Relaxed structures: Fm-3m CaS(100) on P4/nmm LaOF(100)

3 cells of CaS(100) on 2 of LaOF(100), with [011] along [010]; the film is strained by +1.0% and −3.8% in the plane and +0.7% along its normal. The learned potential PET-MAD placed the film on the substrate, for up to three pairs of terminations. DFT then relaxed up to 6 Å on each side of the interface, with the rest of the substrate held and the rest of the film rigid, and the same atoms of each slab alone.

The interface (21 Ca, 18 F, 18 La, 18 O and 21 S atoms), relaxed in r2SCAN+rVV10:
96
Lattice="4.0587 0 0 0 11.5943 0 0 0 50.4" pbc="T T F"
O 0.004 0.122 7.216
O 0.004 5.92 7.216
La 2.029 1.296 7.305
F 0.006 2.889 7.288
La 2.029 7.093 7.305
F 0.006 8.686 7.288
La 4.058 4.572 9.145
La 4.058 10.369 9.145
O 2.028 0.053 9.214
F 2.03 2.913 9.236
O 2.028 5.85 9.214
F 2.03 8.71 9.236
La 2.028 1.248 11.301
F 0 2.899 11.268
O 0 5.788 11.262
La 2.028 7.045 11.301
F 0 8.696 11.268
O 0 11.585 11.262
O 2.029 0 13.304
F 2.029 2.899 13.304
La 0 4.543 13.304
O 2.029 5.797 13.304
F 2.029 8.696 13.304
La 0 10.34 13.304
O 0 0 15.333
La 2.029 1.254 15.333
F 0 2.899 15.333
O 0 5.797 15.333
La 2.029 7.052 15.333
F 0 8.696 15.333
O 2.029 0 17.363
F 2.029 2.899 17.363
La 0 4.543 17.363
O 2.029 5.797 17.363
F 2.029 8.696 17.363
La 0 10.34 17.363
La 2.029 1.226 19.383
F 0 2.889 19.377
O 0 5.832 19.362
La 2.029 7.087 19.359
F 0 8.719 19.439
O 0 11.571 19.435
F 2.03 2.928 21.349
La 0 4.569 21.406
O 2.03 5.811 21.368
O 2.03 0.001 21.453
F 2.03 8.734 21.472
La 0 10.398 21.607
La 2.03 1.43 23.317
La 2.029 7.051 23.317
F 0 3.063 23.395
O 0.001 5.797 23.438
O 0.001 0.286 23.542
F 0.001 8.598 23.622
Ca 0.001 4.474 25.472
S 2.03 2.497 26.008
S 2.03 10.222 26.029
Ca 0.001 0.471 26.091
S 2.03 6.395 26.091
Ca 0.001 8.383 26.146
S 0.001 4.44 28.839
S 0.001 0.581 28.886
Ca 2.031 2.551 28.864
Ca 2.031 6.327 28.904
S 0.001 8.304 28.907
Ca 2.031 10.243 28.913
Ca 0.002 0.576 31.733
S 2.031 2.508 31.733
Ca 0.002 4.441 31.733
S 2.031 6.373 31.733
Ca 0.002 8.306 31.733
S 2.031 10.238 31.733
S 0.002 0.576 34.595
Ca 2.031 2.508 34.595
S 0.002 4.441 34.595
Ca 2.031 6.373 34.595
S 0.002 8.306 34.595
Ca 2.031 10.238 34.595
Ca 0.002 0.576 37.457
S 2.031 2.508 37.457
Ca 0.002 4.441 37.457
S 2.031 6.373 37.457
Ca 0.002 8.306 37.457
S 2.031 10.238 37.457
S 0.001 0.576 40.29
Ca 2.031 2.508 40.326
S 0.001 4.441 40.29
Ca 2.031 6.373 40.326
S 0.001 8.306 40.29
Ca 2.031 10.238 40.326
Ca 0.004 0.574 43.097
Ca 0.004 4.439 43.097
Ca 0.004 8.304 43.097
S 2.033 2.507 43.18
S 2.033 6.372 43.18
S 2.033 10.237 43.18

The strained slab of Fm-3m CaS(100) alone (21 Ca and 21 S atoms), relaxed in r2SCAN+rVV10:
42
Lattice="4.0587 0 0 0 11.5943 0 0 0 30.24" pbc="T T F"
S 2.034 2.505 6.533
S 2.034 6.37 6.533
S 2.034 10.234 6.533
Ca 0.005 0.572 6.628
Ca 0.005 4.437 6.628
Ca 0.005 8.302 6.628
S 0.004 0.573 9.419
Ca 2.034 2.505 9.397
S 0.004 4.438 9.419
Ca 2.034 6.37 9.397
S 0.004 8.302 9.419
Ca 2.034 10.235 9.397
Ca 0.004 0.573 12.259
S 2.034 2.506 12.259
Ca 0.004 4.438 12.259
S 2.034 6.371 12.259
Ca 0.004 8.303 12.259
S 2.034 10.235 12.259
S 0.004 0.573 15.12
Ca 2.034 2.506 15.12
S 0.004 4.438 15.12
Ca 2.034 6.371 15.12
S 0.004 8.303 15.12
Ca 2.034 10.235 15.12
Ca 0.004 0.573 17.982
S 2.034 2.506 17.982
Ca 0.004 4.438 17.982
S 2.034 6.371 17.982
Ca 0.004 8.303 17.982
S 2.034 10.235 17.982
S 0.004 0.574 20.815
S 0.004 4.438 20.815
S 0.004 8.303 20.815
Ca 2.034 2.505 20.851
Ca 2.034 6.37 20.851
Ca 2.034 10.235 20.851
Ca 0.006 0.572 23.622
Ca 0.006 4.436 23.622
Ca 0.006 8.301 23.622
S 2.036 2.505 23.705
S 2.036 6.37 23.705
S 2.036 10.234 23.705
